Relaxed structures: Fm-3m Pt(110) on F-43m GaAs(110)

2 cells of Pt(110) on 1 of GaAs(110), with [001] along [1-10]; the film is strained by +1.5% and +1.5% in the plane and −1.5% along its normal. The learned potential PET-MAD placed the film on the substrate, for up to three pairs of terminations. DFT then relaxed up to 6 Å on each side of the interface, with the rest of the substrate held and the rest of the film rigid, and the same atoms of each slab alone.

The interface (As12Ga12Pt18), relaxed in r2SCAN+rVV10:
42
Lattice="3.9949 0 0 0 5.6497 0 0 0 48" pbc="T T F"
As 3.987 1.229 6.663
Ga 1.99 2.421 7.332
Ga 3.994 0.015 8.816
As 1.995 4.246 8.916
As 3.994 1.387 10.882
Ga 1.997 2.811 10.914
Ga 0 0 12.895
As 1.998 4.237 12.895
As 0 1.412 14.893
Ga 1.998 2.825 14.893
Ga 0 0 16.89
As 1.998 4.237 16.89
As 0 1.412 18.888
Ga 1.998 2.825 18.888
Ga 0 0 20.885
As 1.998 4.237 20.885
As 0 1.412 22.883
Ga 1.998 2.825 22.883
As 1.993 4.255 24.838
Ga 0.001 5.644 24.901
Ga 1.9 2.804 26.769
As 3.936 1.386 26.934
As 2.749 4.009 28.728
Ga 0.113 1.027 29.413
Pt 2.184 2.533 30.5
Pt 2.037 5.437 30.472
Pt 0.14 3.975 31.912
Pt 0.155 1.164 31.981
Pt 2.149 2.569 33.302
Pt 2.138 5.383 33.282
Pt 0.127 3.978 34.647
Pt 0.135 1.149 34.666
Pt 2.124 2.566 36.035
Pt 2.124 5.391 36.035
Pt 0.127 1.153 37.372
Pt 0.127 3.978 37.372
Pt 2.126 2.566 38.719
Pt 2.126 5.391 38.719
Pt 0.134 1.153 40.226
Pt 0.134 3.977 40.226
Pt 2.133 2.563 41.345
Pt 2.133 5.388 41.345

The strained slab of Fm-3m Pt(110) alone (Pt18), relaxed in r2SCAN+rVV10:
18
Lattice="3.9949 0 0 0 5.6497 0 0 0 24" pbc="T T F"
Pt 2.09 2.598 6.701
Pt 2.09 5.422 6.701
Pt 0.09 1.174 7.817
Pt 0.09 3.999 7.817
Pt 2.08 2.559 9.327
Pt 2.08 5.383 9.327
Pt 0.08 1.139 10.635
Pt 0.081 3.964 10.635
Pt 2.076 2.551 12.015
Pt 2.076 5.375 12.015
Pt 0.079 1.138 13.352
Pt 0.079 3.963 13.352
Pt 2.079 2.55 14.699
Pt 2.079 5.375 14.699
Pt 0.087 1.137 16.206
Pt 0.087 3.962 16.206
Pt 2.086 2.548 17.325
Pt 2.086 5.373 17.325
